Relaxed structures from a DFT study of Sb on In's site at the intrinsic stacking fault on (111) in InP (F-43m)

They can include metastable forms, forms that only their symmetry keeps from distorting, and reference structures, such as a clean host or a free molecule. Many lattices were held, and may come from another functional. Learned potentials proposed many of the starting structures, and made any amorphous part.

A periodic cell with the fault and a point defect at one site (95 In, 96 P and 1 Sb atoms), relaxed in r2SCAN:
192
Lattice="12.6145 -7.283 0 0 14.566 0 0 0 27.4822" pbc="T T T"
Sb -0.001 0.004 0.003
P 6.308 -3.642 2.565
P 10.515 -3.645 2.565
P 4.206 -0.001 2.567
P 8.413 -0.002 2.568
P 2.104 3.638 2.566
P 6.311 3.64 2.565
P 10.515 3.641 2.567
P 0.003 7.28 2.565
P 4.207 7.281 2.568
P 8.414 7.282 2.565
P 2.104 10.923 2.567
P 0.004 14.561 2.723
In 8.411 -4.856 3.425
In 6.311 -1.215 3.426
In 10.515 -1.216 3.425
In 4.209 2.427 3.425
In 8.412 2.425 3.426
In 2.105 6.067 3.426
In 6.31 6.068 3.425
In 0.002 9.707 3.425
In 4.208 9.708 3.426
In 2.129 -1.229 3.469
In 0.002 2.449 3.466
In 10.493 6.055 3.468
P 8.414 -4.858 6
P 2.122 -1.225 6.037
P 6.312 -1.219 6.002
P 10.517 -1.214 6.001
P 0.003 2.442 6.034
P 4.207 2.425 6
P 8.411 2.425 6.001
P 2.105 6.069 6.001
P 6.309 6.064 6.001
P 10.5 6.058 6.036
P 0.003 9.709 6
P 4.211 9.708 6.001
In 10.515 -6.071 6.864
In 4.223 -2.438 6.881
In 8.416 -2.43 6.857
In 2.107 1.212 6.864
In 6.31 1.209 6.857
In 10.514 1.213 6.857
In 8.399 4.845 6.88
In 0.004 4.868 6.879
In 4.206 4.853 6.857
In 2.108 8.496 6.857
In 6.312 8.492 6.857
In 0.004 12.135 6.864
P 10.515 -6.071 9.438
P 8.415 -2.43 9.431
P 2.107 1.212 9.438
P 6.31 1.21 9.432
P 10.516 1.212 9.432
P 8.406 4.849 9.449
P 0.004 4.86 9.449
P 4.208 4.853 9.432
P 2.107 8.495 9.431
P 6.312 8.493 9.431
P 0.004 12.134 9.438
P 4.216 -2.434 9.45
In 6.318 -3.648 10.301
In 10.515 -3.643 10.296
In 0.004 -0.002 10.296
In 4.21 -0.002 10.296
In 8.414 -0.002 10.293
In 2.107 3.64 10.296
In 6.304 3.635 10.301
In 10.515 3.638 10.296
In 0.004 7.288 10.301
In 4.209 7.28 10.292
In 8.412 7.281 10.296
In 2.107 10.921 10.296
P 6.313 -3.645 12.879
P 10.514 -3.644 12.875
P 0.003 -0.002 12.875
P 4.208 0 12.875
P 8.413 -0.002 12.873
P 2.107 3.639 12.875
P 6.307 3.638 12.879
P 10.516 3.639 12.875
P 0.003 7.285 12.879
P 4.208 7.281 12.872
P 8.412 7.283 12.875
P 2.104 10.922 12.875
In 10.515 -6.071 13.734
In 4.208 -2.429 13.728
In 8.414 -2.428 13.736
In 2.105 1.212 13.734
In 6.311 1.21 13.736
In 10.513 1.212 13.736
In 0.003 4.853 13.728
In 4.207 4.855 13.736
In 8.413 4.854 13.728
In 2.107 8.495 13.736
In 6.309 8.493 13.736
In 0.003 12.137 13.735
P 10.515 -6.07 16.314
P 4.204 -2.426 16.306
P 8.412 -2.427 16.315
P 2.105 1.213 16.314
P 6.311 1.213 16.315
P 10.514 1.212 16.315
P 0.003 4.852 16.307
P 4.208 4.856 16.315
P 8.415 4.856 16.306
P 2.106 8.495 16.315
P 6.308 8.496 16.315
P 0.002 12.138 16.314
In 6.305 -3.639 17.16
In 10.515 -3.641 17.165
In 0.002 0 17.169
In 4.208 -0.001 17.165
In 8.412 0 17.172
In 2.104 3.642 17.165
In 6.315 3.644 17.161
In 10.514 3.641 17.165
In 0.002 7.278 17.162
In 4.207 7.283 17.172
In 8.412 7.282 17.165
In 2.106 10.924 17.165
P 6.297 -3.634 19.732
P 10.512 -3.641 19.738
P 0.001 0.001 19.743
P 4.206 0.002 19.739
P 8.411 0.001 19.746
P 2.105 3.642 19.739
P 6.319 3.648 19.733
P 10.514 3.642 19.739
P 0.001 7.273 19.734
P 4.206 7.284 19.746
P 8.411 7.285 19.738
P 2.103 10.924 19.739
In 8.4 -4.848 20.579
In 2.105 -1.214 20.595
In 6.306 -1.211 20.599
In 10.513 -1.215 20.6
In 0.001 2.431 20.595
In 4.217 2.435 20.581
In 8.413 2.43 20.6
In 2.104 6.068 20.6
In 6.311 6.072 20.599
In 10.512 6.069 20.595
In 0.001 9.7 20.582
In 4.203 9.712 20.6
P 8.39 -4.842 23.149
P 2.105 -1.213 23.171
P 6.305 -1.209 23.175
P 10.511 -1.215 23.176
P 0 2.431 23.171
P 4.223 2.44 23.151
P 8.413 2.429 23.175
P 2.104 6.067 23.176
P 6.31 6.073 23.175
P 10.51 6.069 23.171
P 0 9.693 23.153
P 4.201 9.713 23.175
In 10.491 -6.056 23.989
In 4.206 -2.427 24.034
In 8.407 -2.425 24.032
In 2.122 1.226 23.993
In 6.31 1.218 24.033
In 10.513 1.213 24.033
In 0 4.857 24.034
In 4.208 4.858 24.033
In 8.409 4.856 24.034
In 2.102 8.495 24.033
In 6.305 8.5 24.032
In 0.001 12.12 23.995
P 4.204 -2.426 26.611
P 8.395 -2.415 26.608
P 6.325 1.222 26.608
P 10.512 1.198 26.609
P 2.197 1.266 26.56
P 0 4.852 26.611
P 4.219 4.866 26.608
P 8.413 4.857 26.61
P 2.104 8.481 26.608
P 6.289 8.505 26.608
P 10.415 8.551 26.555
P 0.002 12.039 26.563
In 6.306 -3.64 27.472
In 10.496 -3.615 27.47
In 4.238 0 27.472
In 8.411 0.002 27.473
In 6.31 3.644 27.472
In 10.498 3.618 27.472
In 2.118 3.667 27.471
In 0.001 7.28 27.472
In 4.204 7.284 27.473
In 8.377 7.283 27.47
In 2.12 10.9 27.473
